Relaxed crystal structures

RuTe2 (Pnnm), relaxed in r2SCAN:
{"group": "Pnnm", "cell": {"a": 5.333, "b": 6.441, "c": 4.039}, "sites": [["Ru", "2a", 0, 0, 0], ["Te", "4g", 0.2197, 0.3671, 0]]}

MgTe2 (Pnnm), relaxed in r2SCANh:
{"group": "Pnnm", "cell": {"a": 5.801, "b": 7.086, "c": 4.435}, "sites": [["Mg", "2a", 0, 0, 0], ["Te", "4g", 0.1901, 0.3841, 0]]}

CdTe2 (Pnnm), relaxed in r2SCAN:
{"group": "Pnnm", "cell": {"a": 5.901, "b": 7.265, "c": 4.537}, "sites": [["Cd", "2a", 0, 0, 0], ["Te", "4g", 0.1888, 0.3879, 0]]}

PtI2 (Pnnm), relaxed in r2SCAN:
{"group": "Pnnm", "cell": {"a": 7.092, "b": 8.41, "c": 3.857}, "sites": [["Pt", "2a", 0, 0, 0], ["I", "4g", 0.309, 0.365, 0]]}

PtBr2 (Pnnm), relaxed in r2SCAN:
{"group": "Pnnm", "cell": {"a": 6.306, "b": 8.415, "c": 3.595}, "sites": [["Pt", "2a", 0, 0, 0], ["Br", "4g", 0.301, 0.3708, 0]]}

PtI2 (P21/c), relaxed in r2SCAN:
{"group": "P2_1/c", "cell": {"a": 6.832, "b": 8.954, "c": 7.039, "beta": 103.37}, "sites": [["Pt", "4e", 0.2275, 0.1296, 0.4996], ["I", "4e", 0.0152, 0.574, 0.7734], ["I", "4e", 0.4445, 0.1777, 0.2425]]}

PtI2 (R-3), relaxed in r2SCAN:
{"group": "R-3", "cell": {"a": 14.703, "c": 10.113}, "sites": [["Pt", "18f", 0.1671, 0.1136, 0.1535], ["I", "18f", 0.8341, 0.8877, 0.3024], ["I", "18f", 0.2768, 0.0598, -0.0009]]}
